Relaxed crystal structures

Ni5S8 (F-43m), relaxed in r2SCAN:
{"group": "F-43m", "cell": {"a": 9.384}, "sites": [["Ni", "4a", 0, 0, 0], ["Ni", "16e", 0.3772, 0.3772, 0.3772], ["S", "16e", 0.1338, 0.1338, 0.1338], ["S", "16e", 0.6151, 0.6151, 0.6151]]}

Ni6S5 (Cmc21), relaxed in r2SCAN:
{"group": "Cmc2_1", "cell": {"a": 3.3, "b": 11.59, "c": 16.188}, "sites": [["Ni", "4a", 0, 0.0219, 0], ["Ni", "4a", 0, 0.1779, 0.1053], ["Ni", "4a", 0, 0.1804, 0.5393], ["Ni", "4a", 0, 0.3628, 0.8186], ["Ni", "4a", 0, 0.4268, 0.3882], ["Ni", "4a", 0, 0.4454, 0.2394], ["S", "4a", 0, 0.0894, 0.2223], ["S", "4a", 0, 0.1124, 0.412], ["S", "4a", 0, 0.1605, 0.813], ["S", "4a", 0, 0.3622, 0.1196], ["S", "4a", 0, 0.3639, 0.5164]]}
